Relaxed structures: Pmc21 AlInN2(100) [wurtzite (11-20)] on F-43m AlAs(110)

3 cells of AlInN2(100) on 4 of AlAs(110), with [010] along [001]; the film is strained by −0.5% and −1.7% in the plane and +1.0% along its normal. The learned potential PET-MAD placed the film on the substrate, for up to three pairs of terminations. DFT then relaxed up to 6 Å on each side of the interface, with the rest of the substrate held and the rest of the film rigid, and the same atoms of each slab alone.

The strained slab of Pmc21 AlInN2(100) [wurtzite (11-20)] alone (36 Al, 36 In and 72 N atoms), relaxed in r2SCAN+rVV10:
144
Lattice="0 5.6672 0 -16.0292 0 0 0 0 32" pbc="T T F"
N -11.81 1.142 6.888
N -6.467 1.142 6.888
N -1.124 1.142 6.888
In -15.087 1.264 6.896
In -9.744 1.264 6.896
In -4.401 1.264 6.896
In -12.415 3.137 6.897
In -7.072 3.137 6.897
In -1.729 3.137 6.897
N -14.482 3.258 6.889
N -9.139 3.258 6.889
N -3.796 3.258 6.889
N -14.21 0.129 8.453
N -8.867 0.13 8.453
N -3.524 0.13 8.453
Al -12.34 0.295 8.471
Al -6.997 0.295 8.471
Al -1.653 0.295 8.471
Al -15.011 4.107 8.472
Al -9.668 4.107 8.472
Al -4.325 4.107 8.472
N -11.539 4.272 8.453
N -6.196 4.272 8.453
N -0.853 4.272 8.453
In -15.023 1.194 10.133
In -9.68 1.194 10.133
In -4.337 1.194 10.133
In -12.351 3.208 10.133
In -7.008 3.208 10.133
In -1.665 3.208 10.133
N -11.853 1.114 10.157
N -6.51 1.114 10.157
N -1.166 1.114 10.157
N -14.524 3.288 10.157
N -9.18 3.288 10.157
N -3.837 3.288 10.157
N -14.237 0.142 11.798
N -8.894 0.142 11.798
N -3.551 0.142 11.798
Al -12.361 0.283 11.797
Al -7.019 0.283 11.797
Al -1.675 0.283 11.797
Al -15.031 4.12 11.797
Al -9.688 4.12 11.797
Al -4.345 4.12 11.797
N -11.564 4.262 11.798
N -6.221 4.262 11.798
N -0.877 4.262 11.798
N -11.847 1.112 13.458
N -6.504 1.112 13.458
N -1.161 1.112 13.458
In -15.018 1.201 13.458
In -9.675 1.201 13.458
In -4.332 1.201 13.458
In -12.346 3.203 13.458
In -7.003 3.203 13.458
In -1.66 3.203 13.458
N -14.518 3.292 13.457
N -9.175 3.292 13.457
N -3.831 3.292 13.457
N -14.237 0.142 15.118
N -8.894 0.142 15.118
N -3.551 0.142 15.118
Al -12.361 0.283 15.118
Al -7.019 0.283 15.118
Al -1.675 0.283 15.118
Al -15.031 4.12 15.118
Al -9.688 4.12 15.118
Al -4.345 4.12 15.118
N -11.564 4.262 15.118
N -6.221 4.262 15.118
N -0.877 4.262 15.118
N -11.847 1.112 16.778
N -6.504 1.112 16.778
N -1.161 1.112 16.778
In -15.018 1.201 16.779
In -9.675 1.201 16.779
In -4.332 1.201 16.779
In -12.346 3.203 16.778
In -7.003 3.203 16.778
In -1.66 3.203 16.778
N -14.518 3.292 16.777
N -9.175 3.292 16.777
N -3.831 3.292 16.777
N -14.237 0.142 18.438
N -8.894 0.142 18.438
N -3.551 0.142 18.438
Al -12.361 0.283 18.438
Al -7.019 0.283 18.438
Al -1.675 0.283 18.438
Al -15.031 4.12 18.438
Al -9.688 4.12 18.438
Al -4.345 4.12 18.438
N -11.564 4.262 18.438
N -6.221 4.262 18.438
N -0.877 4.262 18.438
N -11.847 1.112 20.099
N -6.504 1.112 20.099
N -1.161 1.112 20.099
In -15.018 1.201 20.099
In -9.675 1.201 20.099
In -4.332 1.201 20.099
In -12.346 3.203 20.098
In -7.003 3.203 20.098
In -1.66 3.203 20.098
N -14.518 3.292 20.098
N -9.175 3.292 20.098
N -3.831 3.292 20.098
Al -12.354 0.268 21.726
Al -7.011 0.268 21.726
Al -1.668 0.268 21.726
Al -15.025 4.134 21.727
Al -9.682 4.134 21.727
Al -4.339 4.134 21.727
N -14.234 0.167 21.773
N -8.891 0.167 21.773
N -3.548 0.167 21.773
N -11.562 4.236 21.774
N -6.219 4.236 21.774
N -0.876 4.236 21.774
N -11.812 1.113 23.372
N -6.468 1.113 23.372
N -1.125 1.113 23.372
N -14.483 3.29 23.374
N -9.14 3.29 23.374
N -3.797 3.29 23.374
In -14.988 1.236 23.492
In -9.645 1.236 23.492
In -4.302 1.236 23.492
In -12.317 3.167 23.493
In -6.974 3.167 23.493
In -1.631 3.167 23.493
Al -12.417 0.071 24.794
Al -7.074 0.071 24.794
Al -1.731 0.071 24.794
Al -15.088 4.332 24.797
Al -9.745 4.332 24.797
Al -4.402 4.332 24.797
N -14.163 0.163 25.114
N -8.82 0.163 25.114
N -3.477 0.163 25.114
N -11.492 4.241 25.114
N -6.149 4.241 25.114
N -0.806 4.241 25.114

The interface (72 Al, 36 As, 36 In and 72 N atoms), relaxed in r2SCAN+rVV10:
216
Lattice="0 5.6672 0 -16.0292 0 0 0 0 50.4" pbc="T T F"
As -14.03 4.08 7.153
As -10.022 4.08 7.153
As -6.015 4.08 7.153
As -2.008 4.08 7.153
Al -12.025 5.238 7.832
Al -8.018 5.238 7.832
Al -4.011 5.238 7.832
Al -0.003 5.238 7.832
Al -14.025 2.849 9.275
Al -10.018 2.849 9.275
Al -6.01 2.849 9.275
Al -2.003 2.849 9.275
As -12.023 1.425 9.388
As -8.015 1.425 9.388
As -4.008 1.425 9.388
As -0.001 1.425 9.388
As -14.025 4.222 11.351
As -10.017 4.222 11.351
As -6.01 4.222 11.351
As -2.003 4.222 11.351
Al -12.02 5.653 11.391
Al -8.013 5.653 11.391
Al -4.006 5.653 11.391
Al 0.002 5.653 11.391
As -12.022 1.417 13.374
As -8.015 1.417 13.374
As -4.007 1.417 13.374
As 0 1.417 13.374
Al -14.026 2.834 13.374
Al -10.018 2.834 13.374
Al -6.011 2.834 13.374
Al -2.004 2.834 13.374
Al -12.022 0 15.377
Al -8.015 0 15.377
Al -4.007 0 15.377
Al 0 0 15.377
As -14.026 4.25 15.377
As -10.018 4.25 15.377
As -6.011 4.25 15.377
As -2.004 4.25 15.377
As -12.022 1.417 17.381
As -8.015 1.417 17.381
As -4.007 1.417 17.381
As 0 1.417 17.381
Al -14.026 2.834 17.381
Al -10.018 2.834 17.381
Al -6.011 2.834 17.381
Al -2.004 2.834 17.381
As -10.016 4.28 19.305
As -6 4.306 19.346
Al -12.067 5.605 19.34
Al -7.994 5.662 19.331
Al -3.976 0.076 19.437
As -14.053 4.222 19.443
As -1.984 4.288 19.434
Al -0.003 0.071 19.461
Al -10.119 2.66 21.087
As -8.045 1.389 21.32
As -4.043 1.704 21.321
As -12.044 1.246 21.382
Al -6.115 2.958 21.37
As -15.995 1.536 21.486
Al -13.931 2.837 21.513
Al -1.982 3.047 21.591
As -10.206 3.865 23.142
Al -8.363 5.412 23.105
Al -4.254 0.297 23.242
As -6.062 4.393 23.378
As -2.108 4.748 23.394
Al -15.861 0.059 23.462
Al -11.117 0.398 23.522
As -14.129 3.936 23.723
N -9.437 0.7 24.584
N -11.931 1.366 24.904
N -15.161 0.86 25.034
N -4.358 1.045 24.968
N -1.612 2.235 25.142
Al -10.383 2.396 25.08
Al -13.41 0.346 25.217
N -7.106 2.335 25.222
Al -15.895 2.558 25.226
Al -5.344 2.627 25.204
Al -2.53 0.73 25.293
Al -7.834 0.786 25.456
In -13.348 3.298 26.639
In -2.575 3.397 26.592
In -10.731 5.445 26.576
In -5.19 5.505 26.624
N -10.158 3.323 26.701
In -7.95 3.464 26.732
In -0.01 5.467 26.729
N -4.752 3.425 26.794
N -15.473 3.386 26.855
N -12.879 5.341 26.89
N -7.389 5.475 26.901
N -2.158 5.474 26.877
N -9.884 0.785 28.292
N -12.546 2.33 28.345
Al -13.374 0.642 28.431
Al -2.672 0.709 28.448
N -15.23 0.835 28.398
N -4.547 0.846 28.386
N -7.209 2.389 28.421
N -1.881 2.395 28.399
Al -10.675 2.496 28.377
Al -5.321 2.545 28.404
Al -0.021 2.516 28.434
Al -7.987 0.698 28.451
N -15.519 3.344 30.06
N -10.176 3.344 30.06
N -4.833 3.344 30.06
In -13.347 3.433 30.06
In -8.004 3.433 30.06
In -2.661 3.433 30.06
In -16.019 5.435 30.06
In -10.676 5.435 30.06
In -5.333 5.435 30.06
N -12.847 5.524 30.059
N -7.504 5.524 30.059
N -2.161 5.524 30.059
Al -13.361 0.685 31.72
Al -8.018 0.685 31.72
Al -2.675 0.685 31.72
N -15.236 0.827 31.72
N -9.893 0.827 31.72
N -4.55 0.827 31.72
N -12.566 2.374 31.72
N -7.223 2.374 31.72
N -1.88 2.374 31.72
Al -10.691 2.515 31.72
Al -5.348 2.515 31.72
Al -0.005 2.515 31.72
N -15.519 3.344 33.38
N -10.176 3.344 33.38
N -4.833 3.344 33.38
In -13.347 3.433 33.381
In -8.004 3.433 33.381
In -2.661 3.433 33.381
In -16.019 5.435 33.38
In -10.676 5.435 33.38
In -5.333 5.435 33.38
N -12.847 5.524 33.379
N -7.504 5.524 33.379
N -2.161 5.524 33.379
Al -13.361 0.685 35.04
Al -8.018 0.685 35.04
Al -2.675 0.685 35.04
N -15.236 0.827 35.04
N -9.893 0.827 35.04
N -4.55 0.827 35.04
N -12.566 2.374 35.04
N -7.223 2.374 35.04
N -1.88 2.374 35.04
Al -10.691 2.515 35.04
Al -5.348 2.515 35.04
Al -0.005 2.515 35.04
N -15.519 3.344 36.7
N -10.176 3.344 36.7
N -4.833 3.344 36.7
In -13.347 3.433 36.701
In -8.004 3.433 36.701
In -2.661 3.433 36.701
In -16.019 5.435 36.7
In -10.676 5.435 36.7
In -5.333 5.435 36.7
N -12.847 5.524 36.7
N -7.504 5.524 36.7
N -2.161 5.524 36.7
Al -13.361 0.685 38.36
Al -8.018 0.685 38.36
Al -2.675 0.685 38.36
N -15.236 0.827 38.361
N -9.893 0.827 38.361
N -4.55 0.827 38.361
N -12.566 2.374 38.361
N -7.223 2.374 38.361
N -1.88 2.374 38.361
Al -10.691 2.515 38.36
Al -5.348 2.515 38.36
Al -0.005 2.515 38.36
N -15.523 3.346 40.007
N -10.18 3.346 40.007
N -4.837 3.346 40.007
In -13.35 3.433 40.014
In -8.007 3.433 40.014
In -2.664 3.433 40.014
In -16.021 5.433 40.012
In -10.678 5.433 40.012
In -5.335 5.433 40.012
N -12.852 5.521 40.006
N -7.508 5.521 40.006
N -2.165 5.521 40.006
Al -13.342 0.678 41.682
Al -7.999 0.678 41.682
Al -2.656 0.678 41.682
N -15.217 0.827 41.697
N -9.874 0.827 41.697
N -4.531 0.827 41.697
N -12.546 2.37 41.699
N -7.203 2.37 41.699
N -1.86 2.37 41.699
Al -16.014 2.52 41.684
Al -10.671 2.52 41.684
Al -5.328 2.52 41.684
In -13.426 3.515 43.24
In -8.083 3.515 43.24
In -2.74 3.515 43.24
In -10.755 5.346 43.236
In -5.412 5.346 43.236
In -0.069 5.346 43.236
N -15.482 3.358 43.273
N -10.139 3.358 43.273
N -4.796 3.358 43.273
N -12.81 5.503 43.269
N -7.467 5.503 43.269
N -2.124 5.503 43.269

The strained slab of Pmc21 AlInN2(100) [wurtzite (11-20)] alone (36 Al, 36 In and 72 N atoms), relaxed in r2SCAN+rVV10:
144
Lattice="0 5.6672 0 -16.0292 0 0 0 0 32" pbc="T T F"
N -15.164 0.932 6.872
N -9.821 0.932 6.872
N -4.478 0.932 6.872
N -12.492 2.527 6.872
N -7.149 2.527 6.872
N -1.806 2.527 6.872
Al -13.415 1.026 7.188
Al -8.072 1.026 7.189
Al -2.729 1.026 7.188
Al -10.744 2.432 7.189
Al -5.401 2.432 7.189
Al -0.058 2.432 7.189
In -13.313 3.596 8.504
In -7.97 3.596 8.504
In -2.626 3.596 8.504
In -15.984 5.53 8.504
In -10.641 5.53 8.504
In -5.298 5.53 8.504
N -15.479 3.467 8.624
N -10.136 3.467 8.624
N -4.793 3.467 8.624
N -12.808 5.659 8.623
N -7.465 5.659 8.623
N -2.122 5.659 8.623
N -15.224 0.932 10.224
N -9.881 0.932 10.224
N -4.538 0.932 10.224
N -12.553 2.527 10.225
N -7.21 2.527 10.225
N -1.867 2.527 10.225
Al -13.347 0.831 10.269
Al -8.004 0.831 10.269
Al -2.66 0.831 10.269
Al -16.018 2.628 10.269
Al -10.675 2.628 10.269
Al -5.332 2.628 10.269
N -15.511 3.473 11.902
N -10.168 3.473 11.902
N -4.824 3.473 11.902
In -13.339 3.562 11.902
In -7.996 3.562 11.902
In -2.652 3.562 11.902
In -16.01 5.564 11.902
In -10.667 5.564 11.902
In -5.324 5.564 11.902
N -12.838 5.653 11.901
N -7.495 5.653 11.901
N -2.152 5.653 11.901
Al -13.352 0.814 13.562
Al -8.009 0.814 13.562
Al -2.666 0.814 13.562
N -15.227 0.956 13.562
N -9.884 0.956 13.562
N -4.541 0.956 13.562
N -12.557 2.503 13.562
N -7.214 2.503 13.562
N -1.871 2.503 13.562
Al -16.025 2.644 13.562
Al -10.682 2.644 13.562
Al -5.339 2.644 13.562
N -15.511 3.473 15.222
N -10.168 3.473 15.222
N -4.824 3.473 15.222
In -13.339 3.562 15.223
In -7.996 3.562 15.223
In -2.652 3.562 15.223
In -16.01 5.564 15.222
In -10.667 5.564 15.222
In -5.324 5.564 15.222
N -12.838 5.653 15.221
N -7.495 5.653 15.221
N -2.152 5.653 15.221
Al -13.352 0.814 16.882
Al -8.009 0.814 16.882
Al -2.666 0.814 16.882
N -15.227 0.956 16.882
N -9.884 0.956 16.882
N -4.541 0.956 16.882
N -12.557 2.503 16.882
N -7.214 2.503 16.882
N -1.871 2.503 16.882
Al -16.025 2.644 16.882
Al -10.682 2.644 16.882
Al -5.339 2.644 16.882
N -15.511 3.473 18.542
N -10.168 3.473 18.542
N -4.824 3.473 18.542
In -13.339 3.562 18.543
In -7.996 3.562 18.543
In -2.652 3.562 18.543
In -16.01 5.564 18.542
In -10.667 5.564 18.542
In -5.324 5.564 18.542
N -12.838 5.653 18.542
N -7.495 5.653 18.542
N -2.152 5.653 18.542
Al -13.352 0.814 20.202
Al -8.009 0.814 20.202
Al -2.666 0.814 20.202
N -15.227 0.956 20.203
N -9.884 0.956 20.203
N -4.541 0.956 20.203
N -12.557 2.503 20.203
N -7.214 2.503 20.203
N -1.871 2.503 20.203
Al -16.025 2.644 20.202
Al -10.682 2.644 20.202
Al -5.339 2.644 20.202
N -15.515 3.474 21.849
N -10.172 3.474 21.849
N -4.829 3.474 21.849
N -12.843 5.649 21.848
N -7.5 5.649 21.848
N -2.157 5.649 21.848
In -13.341 3.562 21.856
In -7.998 3.562 21.856
In -2.655 3.562 21.856
In -16.013 5.562 21.854
In -10.67 5.562 21.854
In -5.327 5.562 21.854
Al -13.333 0.806 23.524
Al -7.99 0.806 23.524
Al -2.647 0.806 23.524
N -15.209 0.956 23.539
N -9.866 0.956 23.539
N -4.523 0.956 23.539
N -12.537 2.498 23.541
N -7.194 2.498 23.541
N -1.851 2.498 23.541
Al -16.005 2.649 23.526
Al -10.662 2.649 23.526
Al -5.319 2.649 23.526
N -15.473 3.487 25.115
N -10.13 3.487 25.115
N -4.787 3.487 25.115
In -13.417 3.644 25.082
In -8.074 3.644 25.082
In -2.731 3.644 25.082
In -10.746 5.474 25.078
In -5.403 5.474 25.078
In -0.06 5.474 25.078
N -12.801 5.632 25.111
N -7.458 5.632 25.111
N -2.115 5.632 25.111
